Relaxed structures from a DFT study of Si substituting for Co at the coincidence interface of B20 CoSi(001) with Ru(0001)

They can include metastable forms and reference structures, such as a clean host or a free molecule. Learned potentials proposed many of the starting structures, and made any amorphous part.

A periodic cell (Co59Ru60Si61), relaxed in r2SCAN with the first 35 atoms held:
180
Lattice="8.7644 4.3822 0 -4.3822 8.7644 0 -0.4454 -0.5317 22.0139" pbc="T T T"
Ru 6.152 5.039 18.235
Ru -1.704 7.624 18.247
Ru 2.967 8.652 18.239
Ru 4.85 10.353 18.237
Ru 2.068 1.656 18.336
Ru 1.381 4.234 18.259
Ru 0.808 6.862 18.334
Ru 5.459 7.745 18.303
Ru 2.334 11.246 18.254
Ru 4.05 3.344 18.369
Ru -1.215 5.095 18.37
Ru 0.221 9.456 18.442
Ru -0.606 2.473 18.492
Ru -0.081 -0.174 18.567
Ru 3.491 5.972 18.563
Si 1.518 5.778 20.31
Si -2.846 5.906 20.283
Si 5.727 5.969 20.322
Co 2.265 7.986 20.345
Si 1.44 10.272 20.301
Co 2.367 3.61 20.377
Co -2.054 3.701 20.404
Co 6.685 3.731 20.366
Co -2.191 8.228 20.38
Si 1.256 1.531 20.461
Si 0.102 3.701 20.8
Si 4.454 8.05 20.829
Si 0.047 8.065 20.764
Si 4.497 3.641 21.019
Co -0.761 5.935 21.112
Si -4.341 8.024 21.062
Co 3.595 10.253 21.07
Co -0.853 1.538 21.203
Co 3.602 5.895 21.247
Co -0.76 10.262 21.161
Co 1.802 5.432 0.414
Co -2.592 5.487 0.397
Co 6.18 5.481 0.449
Co 1.805 9.826 0.393
Co 1.78 1.101 0.494
Si 2.692 3.3 0.505
Si -1.698 7.716 0.455
Si 2.661 7.683 0.487
Si 7.043 7.728 0.498
Si 2.688 12.073 0.465
Si -0.341 5.503 1.229
Si 4.041 9.876 1.231
Si -0.362 1.133 1.29
Co 4.938 3.248 1.338
Si 4.052 5.497 1.304
Co -3.856 7.638 1.326
Co 0.536 7.637 1.333
Si -0.327 9.867 1.254
Co 0.541 3.27 1.363
Co 4.927 7.653 1.364
Co -1.671 4.201 2.614
Co 2.721 4.184 2.62
Co 7.095 4.176 2.609
Si -2.542 6.326 2.643
Co -1.665 8.562 2.608
Co 2.712 8.568 2.604
Si 1.844 1.945 2.68
Si 1.839 6.32 2.651
Si 6.224 6.327 2.676
Si 1.846 10.695 2.652
Co -0.406 1.991 3.534
Co 3.991 1.983 3.521
Si 0.464 4.133 3.473
Si 4.86 4.122 3.48
Co -0.409 6.37 3.513
Co 3.98 6.367 3.533
Si -3.912 8.512 3.464
Si 0.472 8.509 3.465
Si 4.843 8.516 3.477
Co 3.976 10.751 3.517
Co 1.782 1.067 4.798
Si 2.659 3.303 4.838
Co -2.613 5.448 4.793
Co 6.168 5.449 4.807
Co 1.774 5.452 4.781
Si -1.73 7.688 4.834
Si 2.65 7.678 4.848
Co 1.784 9.829 4.802
Si 2.653 12.068 4.85
Si -1.731 3.305 4.851
Si -0.373 5.496 5.644
Si -0.351 1.121 5.671
Co 4.892 3.242 5.729
Co 0.523 3.255 5.714
Si 4.033 5.488 5.669
Co -3.878 7.643 5.694
Co 0.512 7.626 5.694
Co 4.89 7.615 5.726
Si -0.355 9.88 5.663
Si 4.01 9.876 5.664
Co 2.71 4.193 6.927
Co -1.651 8.566 6.948
Co -1.677 4.171 6.971
Co 7.09 4.184 6.976
Si -2.571 6.337 7.02
Co 2.7 8.534 6.989
Si 1.857 1.954 7.075
Si 1.797 6.279 7.077
Si 6.227 6.297 7.076
Si 1.824 10.709 7.057
Si 0.514 4.219 7.821
Si -3.934 8.511 7.817
Si 0.467 8.464 7.838
Si 4.824 8.485 7.823
Co -0.358 2.001 7.915
Si 4.829 4.102 7.899
Co -0.453 6.358 7.867
Co 3.933 10.765 7.887
Co 3.942 1.96 7.957
Co 3.937 6.304 7.954
Co -2.686 5.429 9.08
Co 1.818 9.784 9.138
Co 1.899 0.888 9.155
Si -1.721 3.273 9.248
Co 6.314 5.374 9.23
Si 2.789 7.761 9.356
Si -1.621 7.611 9.506
Si 2.715 12.014 9.568
Co 0.505 3.492 9.944
Si 1.789 5.424 9.93
Co 0.669 7.378 9.92
Co -3.798 7.617 9.915
Si -0.167 1.09 10.033
Si 2.663 2.832 9.954
Co 4.878 3.169 10.003
Si -0.723 5.412 10.041
Co 4.946 7.627 10.002
Si 4.26 5.452 10.054
Si -0.201 9.615 10.088
Si 3.991 9.889 10.076
Ru -1.67 3.595 11.765
Ru 3.043 4.472 11.788
Ru -2.306 6.287 11.838
Ru 1.868 9.757 11.909
Ru 0.454 5.357 12.029
Ru 2.4 7.149 11.95
Ru -2.87 8.865 11.955
Ru 3.848 11.517 12.045
Ru 3.543 1.882 12.092
Ru 0.962 2.664 12.14
Ru 5.704 3.659 12.141
Ru 7.605 5.381 12.107
Ru 5.124 6.247 12.134
Ru -0.248 8.027 12.084
Ru 4.481 8.838 12.129
Ru 0 -0.149 14.127
Ru -0.626 2.485 14.122
Ru 4.074 3.362 14.148
Ru -1.212 5.069 14.077
Ru 3.465 5.963 14.12
Ru 0.87 6.848 14.122
Ru -1.804 7.697 14.086
Ru 2.877 8.575 14.088
Ru 0.283 9.482 14.119
Ru 4.952 10.379 14.116
Ru 2.314 11.197 14.129
Ru 2.053 1.555 14.206
Ru 1.476 4.188 14.156
Ru 5.582 7.71 14.19
Ru 6.123 5.099 14.262
Ru 3.617 1.86 16.245
Ru 5.606 3.579 16.226
Ru 0.328 5.384 16.202
Ru -2.254 6.212 16.199
Ru -0.218 8.006 16.19
Ru 4.453 8.873 16.171
Ru 1.813 9.719 16.219
Ru 3.863 11.55 16.195
Ru -1.019 1.002 16.279
Ru 0.916 2.726 16.268
Ru -1.664 3.607 16.271
Ru 3.011 4.51 16.274
Ru 4.987 6.254 16.263
Ru 2.414 7.104 16.268
Ru -2.84 8.835 16.267

A periodic cell (Co59Ru60Si61), relaxed in r2SCAN with the first 35 atoms held:
180
Lattice="8.7644 4.3822 0 -4.3822 8.7644 0 -0.4454 -0.5317 22.0139" pbc="T T T"
Ru 6.152 5.039 18.235
Ru -1.704 7.624 18.247
Ru 2.967 8.652 18.239
Ru 4.85 10.353 18.237
Ru 2.068 1.656 18.336
Ru 1.381 4.234 18.259
Ru 0.808 6.862 18.334
Ru 5.459 7.745 18.303
Ru 2.334 11.246 18.254
Ru 4.05 3.344 18.369
Ru -1.215 5.095 18.37
Ru 0.221 9.456 18.442
Ru -0.606 2.473 18.492
Ru -0.081 -0.174 18.567
Ru 3.491 5.972 18.563
Si 1.518 5.778 20.31
Si -2.846 5.906 20.283
Si 5.727 5.969 20.322
Co 2.265 7.986 20.345
Si 1.44 10.272 20.301
Co 2.367 3.61 20.377
Co -2.054 3.701 20.404
Co 6.685 3.731 20.366
Co -2.191 8.228 20.38
Si 1.256 1.531 20.461
Si 0.102 3.701 20.8
Si 4.454 8.05 20.829
Si 0.047 8.065 20.764
Si 4.497 3.641 21.019
Co -0.761 5.935 21.112
Si -4.341 8.024 21.062
Co 3.595 10.253 21.07
Co -0.853 1.538 21.203
Co 3.602 5.895 21.247
Co -0.76 10.262 21.161
Co 1.81 5.439 0.414
Co -2.58 5.497 0.394
Co 6.188 5.487 0.444
Co 1.814 9.833 0.389
Co 1.791 1.108 0.492
Si 2.702 3.309 0.504
Si -1.687 7.725 0.453
Si 2.672 7.69 0.485
Si 7.055 7.738 0.496
Si 2.699 12.082 0.461
Si -0.328 5.516 1.228
Si 4.056 9.889 1.225
Si -0.347 1.147 1.285
Co 4.949 3.26 1.333
Si 4.063 5.509 1.3
Co 0.547 7.649 1.331
Co -3.842 7.651 1.323
Si -0.314 9.879 1.251
Co 0.553 3.283 1.361
Co 4.939 7.667 1.357
Co -1.649 4.217 2.609
Co 2.734 4.201 2.618
Co 7.117 4.194 2.599
Si -2.516 6.346 2.637
Si 1.853 6.335 2.65
Co -1.646 8.579 2.605
Co 2.731 8.584 2.594
Si 1.867 10.712 2.639
Si 1.862 1.965 2.675
Si 6.244 6.346 2.663
Co -0.383 2.012 3.526
Co 4.006 2.007 3.512
Si 4.88 4.143 3.466
Si 0.486 4.157 3.474
Co -0.383 6.391 3.513
Co 3.996 6.39 3.517
Si -3.885 8.534 3.46
Si 0.491 8.532 3.458
Si 4.871 8.54 3.465
Co 4.004 10.772 3.499
Co 1.812 1.097 4.793
Si -1.704 3.326 4.844
Si 2.686 3.331 4.849
Co -2.569 5.481 4.786
Co 1.801 5.475 4.797
Co 6.195 5.468 4.782
Si -1.696 7.719 4.834
Si 2.679 7.71 4.832
Co 1.813 9.854 4.78
Si 2.689 12.093 4.825
Si 4.044 5.516 5.639
Si 4.059 9.905 5.634
Si -0.321 1.149 5.663
Co 0.544 3.279 5.712
Co 4.928 3.285 5.7
Si -0.339 5.533 5.659
Co -3.839 7.673 5.694
Co 0.543 7.668 5.697
Co 4.923 7.655 5.689
Si -0.322 9.918 5.653
Co -1.623 8.615 6.948
Co -1.652 4.198 6.966
Co 2.748 4.206 6.978
Co 7.122 4.21 6.961
Si -2.517 6.376 7.037
Co 2.754 8.586 6.954
Si 1.861 10.727 7.01
Si 1.892 1.975 7.064
Si 6.221 6.302 7.06
Si 1.845 6.357 7.052
Si 0.499 4.178 7.806
Si 4.923 4.229 7.834
Si 0.491 8.534 7.832
Si 4.878 8.513 7.828
Si -3.87 8.575 7.823
Co 4.016 10.759 7.837
Co -0.369 1.997 7.918
Co 4.017 2.042 7.936
Co -0.416 6.427 7.881
Co 3.998 6.38 7.859
Co -2.613 5.458 9.125
Co 1.78 5.453 9.148
Co 1.877 9.83 9.106
Co 1.968 1.025 9.21
Si -1.651 3.36 9.222
Si 2.716 12.057 9.195
Si 2.787 7.742 9.337
Si 2.698 3.285 9.471
Si -1.623 7.677 9.684
Co 4.982 3.38 9.941
Co 0.659 7.581 9.943
Co -3.847 7.674 9.891
Co 0.486 3.396 9.979
Si -0.511 5.477 9.963
Si 3.866 5.542 9.986
Co 5.04 7.513 9.963
Si -0.167 9.757 10.04
Si -0.051 1.151 10.113
Si 4.007 9.942 10.067
Si 6.234 5.452 10.331
Ru -1.708 3.574 11.78
Ru 2.97 4.401 11.809
Ru -2.295 6.25 11.826
Ru 2.388 7.099 11.925
Ru 1.844 9.735 11.881
Ru 0.442 5.324 12.031
Ru -2.88 8.849 11.974
Ru 3.511 1.884 12.055
Ru -0.267 8.005 12.089
Ru 4.468 8.814 12.085
Ru 3.837 11.501 12.063
Ru 0.947 2.655 12.17
Ru 5.666 3.618 12.184
Ru 7.662 5.348 12.184
Ru 4.987 6.238 12.179
Ru 4.038 3.359 14.133
Ru -1.21 5.056 14.05
Ru 0.857 6.837 14.11
Ru -1.82 7.684 14.099
Ru 2.87 8.551 14.058
Ru 0.257 9.488 14.086
Ru 4.94 10.353 14.097
Ru 2.32 11.173 14.142
Ru 0.01 -0.191 14.17
Ru 2.038 1.54 14.214
Ru -0.633 2.482 14.155
Ru 1.463 4.181 14.174
Ru 3.402 5.938 14.16
Ru 5.577 7.706 14.184
Ru 6.114 5.082 14.264
Ru 3.611 1.855 16.243
Ru 5.594 3.569 16.226
Ru 0.32 5.378 16.205
Ru -2.26 6.199 16.197
Ru -0.226 8.002 16.179
Ru 4.445 8.865 16.165
Ru 1.803 9.705 16.209
Ru 3.86 11.533 16.208
Ru -1.023 0.991 16.29
Ru 0.913 2.72 16.274
Ru -1.677 3.605 16.282
Ru 3.003 4.498 16.284
Ru 4.974 6.249 16.263
Ru 2.399 7.107 16.267
Ru -2.842 8.826 16.281

A periodic cell (Co59Ru60Si61), relaxed in r2SCAN with the first 35 atoms held:
180
Lattice="8.7644 4.3822 0 -4.3822 8.7644 0 -0.4454 -0.5317 22.0139" pbc="T T T"
Ru 6.152 5.039 18.235
Ru -1.704 7.624 18.247
Ru 2.967 8.652 18.239
Ru 4.85 10.353 18.237
Ru 2.068 1.656 18.336
Ru 1.381 4.234 18.259
Ru 0.808 6.862 18.334
Ru 5.459 7.745 18.303
Ru 2.334 11.246 18.254
Ru 4.05 3.344 18.369
Ru -1.215 5.095 18.37
Ru 0.221 9.456 18.442
Ru -0.606 2.473 18.492
Ru -0.081 -0.174 18.567
Ru 3.491 5.972 18.563
Si 1.518 5.778 20.31
Si -2.846 5.906 20.283
Si 5.727 5.969 20.322
Co 2.265 7.986 20.345
Si 1.44 10.272 20.301
Co 2.367 3.61 20.377
Co -2.054 3.701 20.404
Co 6.685 3.731 20.366
Co -2.191 8.228 20.38
Si 1.256 1.531 20.461
Si 0.102 3.701 20.8
Si 4.454 8.05 20.829
Si 0.047 8.065 20.764
Si 4.497 3.641 21.019
Co -0.761 5.935 21.112
Si -4.341 8.024 21.062
Co 3.595 10.253 21.07
Co -0.853 1.538 21.203
Co 3.602 5.895 21.247
Co -0.76 10.262 21.161
Co 1.806 5.43 0.418
Co -2.588 5.485 0.399
Co 1.809 9.825 0.395
Co 1.789 1.099 0.495
Si 2.698 3.301 0.507
Co 6.181 5.478 0.451
Si -1.691 7.713 0.454
Si 2.661 7.68 0.489
Si 7.044 7.726 0.498
Si 2.689 12.072 0.466
Si -0.337 5.497 1.23
Si 4.043 9.871 1.229
Si -0.358 1.129 1.28
Co 4.94 3.246 1.345
Si 4.051 5.493 1.306
Co -3.851 7.632 1.321
Co 0.539 7.628 1.342
Si -0.32 9.863 1.254
Co 0.546 3.268 1.363
Co 4.926 7.65 1.366
Co -1.666 4.192 2.622
Co 2.724 4.177 2.636
Co 7.106 4.177 2.615
Si -2.531 6.317 2.642
Co -1.651 8.552 2.612
Co 2.713 8.561 2.608
Si 1.865 1.945 2.672
Si 1.84 6.309 2.665
Si 6.22 6.323 2.671
Si 1.856 10.693 2.653
Si -3.882 8.496 3.441
Co -0.397 2.001 3.512
Co 4.005 1.983 3.533
Si 0.471 4.127 3.48
Si 4.868 4.117 3.487
Co -0.395 6.349 3.527
Co 3.977 6.354 3.541
Si 0.484 8.5 3.471
Si 4.845 8.512 3.475
Co 3.988 10.746 3.514
Co 1.822 1.068 4.79
Co -2.588 5.434 4.803
Co 1.769 5.416 4.821
Co 6.17 5.442 4.812
Si -1.707 7.672 4.832
Si 2.65 7.675 4.846
Co 1.799 9.833 4.805
Si -1.737 3.284 4.852
Si 2.675 3.301 4.862
Si 2.663 12.059 4.864
Si -0.341 1.033 5.516
Si -0.37 5.464 5.673
Si 4.012 5.473 5.672
Co -3.867 7.622 5.678
Co 0.531 7.601 5.713
Co 4.867 7.63 5.704
Si -0.31 9.858 5.664
Si 4.02 9.866 5.659
Co 0.505 3.146 5.835
Co 4.93 3.259 5.765
Si 2.013 1.914 7.002
Co -1.662 4.062 7.01
Co 2.738 4.16 7.008
Co 7.22 4.321 7.043
Si -2.539 6.277 7.013
Co -1.625 8.52 6.956
Co 2.702 8.541 6.985
Si 1.834 6.303 7.116
Si 6.077 6.285 7.071
Si 1.848 10.71 7.072
Si 0.544 4.245 7.845
Si -3.798 8.352 7.83
Si -0.384 1.972 7.886
Si 4.864 4.093 7.945
Co -0.432 6.329 7.884
Co 3.957 6.304 7.934
Si 0.478 8.459 7.854
Si 4.796 8.482 7.855
Co 3.939 10.733 7.892
Co 4.005 1.946 7.956
Co 1.832 0.972 9.116
Co -2.647 5.408 9.103
Co 1.825 9.776 9.147
Si -1.865 3.28 9.318
Co 1.821 5.345 9.326
Co 6.27 5.373 9.278
Si 2.701 7.66 9.351
Si -1.633 7.6 9.553
Si 2.603 3.148 9.672
Si 2.69 11.983 9.662
Co 0.319 3.107 9.792
Co -3.786 7.541 9.914
Co 4.843 3.137 10.04
Si -0.566 5.334 9.983
Co 0.587 7.476 9.959
Co 4.849 7.612 10.037
Si 4.057 5.449 10.062
Si -0.247 9.654 10.057
Si 3.964 9.838 10.075
Si -0.142 0.882 10.2
Ru -1.655 3.612 11.778
Ru 3.003 4.437 11.875
Ru -2.304 6.283 11.868
Ru 2.421 7.141 11.901
Ru 1.857 9.76 11.898
Ru 0.494 5.384 12.008
Ru -2.844 8.854 11.982
Ru 3.834 11.542 12.047
Ru 3.514 1.889 12.062
Ru 0.973 2.701 12.101
Ru 5.103 6.242 12.123
Ru -0.258 8.032 12.097
Ru 4.478 8.852 12.144
Ru 5.679 3.661 12.152
Ru 7.543 5.408 12.159
Ru -0.008 -0.149 14.138
Ru -0.61 2.5 14.123
Ru 4.059 3.361 14.137
Ru 1.47 4.202 14.137
Ru -1.202 5.075 14.053
Ru 3.459 5.971 14.112
Ru 0.862 6.851 14.108
Ru -1.807 7.699 14.104
Ru 2.864 8.574 14.071
Ru 0.267 9.503 14.102
Ru 4.946 10.387 14.118
Ru 2.31 11.199 14.13
Ru 2.033 1.563 14.191
Ru 5.586 7.706 14.183
Ru 6.104 5.103 14.285
Ru 3.604 1.863 16.241
Ru 5.598 3.572 16.23
Ru 0.33 5.384 16.199
Ru -2.252 6.209 16.198
Ru -0.217 8.011 16.185
Ru 4.448 8.874 16.164
Ru 1.808 9.719 16.215
Ru 3.858 11.552 16.201
Ru -1.02 1.007 16.282
Ru 0.917 2.73 16.268
Ru -1.663 3.613 16.267
Ru 3.005 4.514 16.271
Ru 4.977 6.26 16.265
Ru 2.408 7.109 16.259
Ru -2.843 8.84 16.271

A slab (Co59Ru60Si61, net moment 5.5 μB), relaxed in r2SCAN with the first 35 atoms held:
180
Lattice="8.7644 4.3822 0 -4.3822 8.7644 0 0 0 33.05" pbc="T T F"
Ru 1.381 4.234 12.715
Ru 6.152 5.039 12.69
Ru -1.704 7.624 12.703
Ru 2.967 8.652 12.695
Ru 4.85 10.353 12.693
Ru 2.334 11.246 12.71
Ru 2.068 1.656 12.791
Ru 4.05 3.344 12.825
Ru -1.215 5.095 12.826
Ru 0.808 6.862 12.789
Ru 5.459 7.745 12.759
Ru -0.606 2.473 12.948
Ru 0.221 9.456 12.897
Ru 3.491 5.972 13.019
Ru 4.301 12.973 13.023
Si -2.846 5.906 14.739
Co 2.367 3.61 14.833
Co 6.685 3.731 14.821
Si 1.518 5.778 14.766
Si 5.727 5.969 14.778
Co 2.265 7.986 14.801
Co -2.191 8.228 14.836
Si 1.44 10.272 14.757
Si 1.256 1.531 14.917
Co 6.71 8.083 14.86
Si 0.047 8.065 15.22
Si 0.102 3.701 15.255
Si 4.454 8.05 15.285
Si 4.497 3.641 15.475
Co 3.595 10.253 15.525
Si 4.423 12.406 15.517
Co -0.761 5.935 15.567
Co -0.76 10.262 15.617
Co 3.602 5.895 15.703
Co 7.911 5.92 15.659
Si 0.849 6.861 4.855
Ru 3.56 1.853 6.516
Ru 0.937 2.72 6.542
Ru -1.684 3.59 6.513
Ru 5.605 3.613 6.529
Ru 3.009 4.463 6.528
Ru 0.329 5.247 6.481
Ru 7.659 5.351 6.517
Ru -2.293 6.232 6.517
Ru 5.019 6.225 6.521
Ru 2.533 7.109 6.459
Ru -0.323 8.077 6.464
Ru -2.85 8.867 6.521
Ru 4.452 8.852 6.512
Ru 1.834 9.767 6.502
Ru 3.87 11.493 6.497
Ru 2.882 8.582 8.546
Ru 0.269 9.481 8.544
Ru 4.934 10.359 8.539
Ru 2.318 11.217 8.546
Ru 2.023 1.567 8.594
Ru -0.618 2.45 8.569
Ru 4.049 3.338 8.561
Ru 1.45 4.208 8.584
Ru -1.204 5.073 8.56
Ru 6.123 5.084 8.575
Ru 3.473 5.949 8.59
Ru 0.855 6.83 8.559
Ru -1.791 7.708 8.567
Ru 5.534 7.701 8.559
Ru 4.363 12.986 8.559
Ru -0.211 8.006 10.638
Ru 4.456 8.86 10.617
Ru 3.602 1.862 10.69
Ru 0.913 2.722 10.713
Ru -1.681 3.593 10.716
Ru 5.601 3.589 10.65
Ru 3.008 4.505 10.743
Ru 0.331 5.382 10.667
Ru 7.723 5.375 10.718
Ru -2.263 6.21 10.666
Ru 5.01 6.243 10.69
Ru 2.407 7.104 10.716
Ru -2.854 8.847 10.721
Ru 1.8 9.727 10.673
Ru 3.859 11.544 10.655
Co 1.348 4.911 16.892
Co 5.728 4.955 16.925
Si -2.144 7.193 16.928
Co 1.352 9.299 16.872
Co 5.714 9.343 16.878
Si 2.245 11.55 16.94
Si 2.249 2.777 16.979
Si 2.219 7.156 16.967
Si 6.598 7.202 16.971
Co -3.052 9.343 16.971
Si -0.787 4.982 17.712
Si -0.775 9.349 17.74
Si 3.592 9.356 17.72
Co 0.101 2.741 17.844
Co 4.497 2.719 17.818
Si 3.605 4.975 17.787
Si 7.959 4.99 17.771
Co 0.093 7.105 17.823
Co 4.486 7.124 17.849
Co 4.468 11.489 17.805
Co 2.275 3.666 19.101
Co 6.655 3.658 19.089
Co -2.097 8.038 19.09
Co 2.271 8.047 19.085
Co 6.657 8.065 19.088
Si 1.407 10.175 19.142
Si 5.787 10.19 19.133
Si 1.406 1.423 19.166
Si 1.4 5.798 19.15
Si 5.786 5.806 19.162
Si 0.03 3.619 19.968
Si 4.422 3.609 19.964
Co -0.84 5.852 20.007
Co 3.54 5.853 20.021
Co 7.92 5.853 20.02
Si 0.037 7.993 19.963
Si 4.411 8.003 19.967
Co -0.831 10.234 20.017
Co 3.543 10.234 20.005
Si 4.42 12.372 19.953
Si 2.223 2.793 21.339
Co 1.348 4.94 21.304
Co 5.733 4.927 21.301
Si -2.154 7.17 21.335
Si 2.219 7.175 21.346
Si 6.607 7.176 21.346
Co -3.026 9.306 21.289
Co 1.357 9.316 21.295
Co 5.741 9.316 21.289
Si 2.23 11.555 21.338
Si 7.982 4.975 22.147
Si -0.78 9.361 22.148
Si 3.596 9.363 22.147
Co 0.08 2.744 22.2
Co 4.469 2.749 22.221
Si -0.788 4.986 22.157
Si 3.593 4.995 22.156
Co 0.079 7.129 22.218
Co 4.465 7.136 22.208
Co 4.47 11.504 22.205
Si 1.396 1.427 23.54
Co 2.288 3.676 23.474
Co 6.673 3.672 23.487
Co -2.098 8.051 23.482
Co 2.285 8.055 23.489
Co 6.672 8.052 23.496
Si 1.408 10.196 23.549
Si 5.778 10.175 23.544
Si 1.383 5.822 23.581
Si 5.779 5.819 23.553
Si 0.049 3.593 24.338
Si 4.411 3.627 24.358
Co 3.531 5.842 24.384
Co 7.927 5.815 24.373
Co -0.85 5.869 24.424
Si 0.018 7.982 24.401
Si 4.41 7.991 24.377
Co 3.543 10.214 24.384
Co -0.863 10.252 24.355
Si 4.416 12.366 24.36
Co 1.344 9.271 25.642
Co 1.365 4.915 25.673
Co 5.765 4.914 25.65
Co -2.959 9.264 25.665
Co 5.768 9.295 25.682
Si -2.172 7.133 25.782
Si 2.176 7.13 25.888
Si 6.619 7.099 25.907
Si 2.273 11.527 25.908
Si 2.278 2.77 25.959
Co 0.079 2.658 26.436
Co 4.483 2.748 26.488
Si -0.796 4.746 26.454
Si 3.6 4.911 26.533
Si 7.999 4.895 26.534
Co 4.405 7.089 26.512
Si 3.584 9.293 26.543
Si -0.745 9.413 26.537
Co 4.447 11.457 26.495

A slab (Co59Ru60Si61, net moment 0.6 μB), relaxed in r2SCAN with the first 35 atoms held:
180
Lattice="8.7644 4.3822 0 -4.3822 8.7644 0 0 0 33.05" pbc="T T F"
Ru 1.381 4.234 12.715
Ru 6.152 5.039 12.69
Ru -1.704 7.624 12.703
Ru 2.967 8.652 12.695
Ru 4.85 10.353 12.693
Ru 2.334 11.246 12.71
Ru 2.068 1.656 12.791
Ru 4.05 3.344 12.825
Ru -1.215 5.095 12.826
Ru 0.808 6.862 12.789
Ru 5.459 7.745 12.759
Ru -0.606 2.473 12.948
Ru 0.221 9.456 12.897
Ru 3.491 5.972 13.019
Ru 4.301 12.973 13.023
Si -2.846 5.906 14.739
Co 2.367 3.61 14.833
Co 6.685 3.731 14.821
Si 1.518 5.778 14.766
Si 5.727 5.969 14.778
Co 2.265 7.986 14.801
Co -2.191 8.228 14.836
Si 1.44 10.272 14.757
Si 1.256 1.531 14.917
Co 6.71 8.083 14.86
Si 0.047 8.065 15.22
Si 0.102 3.701 15.255
Si 4.454 8.05 15.285
Si 4.497 3.641 15.475
Co 3.595 10.253 15.525
Si 4.423 12.406 15.517
Co -0.761 5.935 15.567
Co -0.76 10.262 15.617
Co 3.602 5.895 15.703
Co 7.911 5.92 15.659
Ru 3.56 1.848 6.515
Ru 0.938 2.722 6.538
Ru -1.685 3.59 6.514
Ru 5.608 3.609 6.527
Ru 2.986 4.475 6.525
Ru 0.352 5.345 6.526
Ru 7.66 5.352 6.518
Ru -2.261 6.231 6.516
Ru 5.024 6.222 6.523
Ru 2.401 7.101 6.514
Ru -0.224 7.974 6.512
Ru -2.86 8.87 6.523
Ru 4.44 8.851 6.514
Ru 1.824 9.736 6.506
Ru 3.861 11.489 6.497
Ru 0.264 9.476 8.542
Ru 4.935 10.357 8.539
Ru 2.021 1.569 8.588
Ru -0.616 2.452 8.57
Ru 4.048 3.336 8.559
Ru 1.441 4.206 8.585
Ru -1.198 5.064 8.564
Ru 6.119 5.086 8.575
Ru 3.47 5.956 8.578
Ru 0.857 6.834 8.563
Ru -1.781 7.71 8.556
Ru 5.536 7.701 8.555
Ru 2.885 8.577 8.551
Ru 2.316 11.213 8.555
Ru 4.366 12.985 8.56
Ru 5.598 3.591 10.648
Ru -0.217 8.008 10.644
Ru 4.456 8.858 10.617
Ru 3.862 11.544 10.65
Ru 3.6 1.861 10.687
Ru 0.914 2.722 10.715
Ru -1.683 3.592 10.719
Ru 3.012 4.502 10.732
Ru 0.328 5.379 10.673
Ru 7.723 5.372 10.716
Ru -2.267 6.214 10.656
Ru 5.006 6.242 10.69
Ru 2.413 7.102 10.719
Ru -2.85 8.847 10.721
Ru 1.802 9.728 10.663
Co 1.346 4.91 16.891
Co 5.728 4.955 16.925
Si -2.145 7.192 16.929
Co 1.351 9.299 16.872
Co 5.714 9.343 16.878
Si 2.245 11.55 16.941
Si 2.249 2.776 16.979
Si 2.218 7.155 16.966
Si 6.598 7.202 16.971
Co -3.052 9.343 16.971
Si -0.789 4.982 17.714
Si -0.776 9.348 17.74
Si 3.592 9.356 17.719
Co 0.101 2.74 17.847
Co 4.497 2.72 17.818
Si 3.605 4.974 17.786
Si 7.959 4.99 17.772
Co 0.093 7.104 17.821
Co 4.485 7.122 17.849
Co 4.468 11.489 17.806
Co 2.276 3.666 19.102
Co 6.656 3.658 19.09
Si 1.398 5.795 19.15
Co -2.099 8.037 19.091
Co 2.27 8.046 19.082
Co 6.658 8.062 19.089
Si 1.406 10.175 19.139
Si 5.787 10.189 19.136
Si 1.406 1.422 19.169
Si 5.786 5.806 19.162
Si 0.032 3.619 19.972
Si 4.422 3.607 19.968
Co -0.84 5.849 20.009
Co 3.537 5.85 20.021
Co 7.924 5.855 20.023
Si 0.033 7.991 19.961
Si 4.411 8.002 19.963
Co -0.835 10.232 20.014
Co 3.544 10.236 20.001
Si 4.42 12.374 19.956
Si 2.232 2.794 21.349
Co 1.356 4.937 21.307
Co 5.736 4.935 21.298
Si -2.155 7.168 21.338
Si 2.213 7.173 21.335
Si 6.609 7.177 21.345
Co -3.028 9.308 21.299
Co 1.352 9.317 21.286
Co 5.737 9.315 21.291
Si 2.226 11.556 21.337
Si -0.783 9.359 22.148
Si 3.585 9.373 22.131
Co 4.461 2.747 22.208
Co 0.089 2.757 22.211
Si -0.791 4.982 22.159
Si 3.598 4.985 22.163
Si 7.979 4.983 22.153
Co 0.076 7.118 22.215
Co 4.46 7.117 22.199
Co 4.474 11.508 22.207
Si 1.406 1.432 23.545
Co 2.312 3.679 23.508
Co 6.655 3.663 23.473
Co -2.096 8.046 23.488
Co 2.268 8.051 23.475
Co 6.666 8.05 23.501
Si 1.394 10.194 23.548
Si 1.404 5.81 23.563
Si 5.783 5.807 23.56
Si 5.785 10.197 23.568
Si 4.399 8.043 24.262
Si 4.401 12.388 24.348
Si 0.053 3.619 24.362
Si 4.447 3.611 24.364
Co -0.856 5.831 24.415
Co 7.932 5.842 24.36
Si 0.024 7.983 24.37
Co -0.837 10.202 24.37
Co 3.532 10.239 24.372
Co 3.556 5.902 24.456
Co -3.002 9.288 25.641
Co 1.39 4.908 25.684
Co 5.711 4.986 25.718
Co 5.661 9.22 25.686
Co 1.405 9.282 25.676
Si 6.743 7.183 25.83
Si 2.251 2.687 25.907
Si -2.128 7.13 25.95
Si 2.179 7.143 25.85
Si 2.26 11.598 25.904
Co 0.085 2.707 26.494
Co 4.462 2.662 26.461
Si 7.991 4.945 26.54
Co 0.04 7.085 26.524
Si -0.772 9.28 26.535
Co 4.458 11.528 26.476
Si 3.515 4.709 26.569
Si -0.76 4.912 26.601
Si 4.519 6.948 26.587
Si 3.524 9.491 26.591
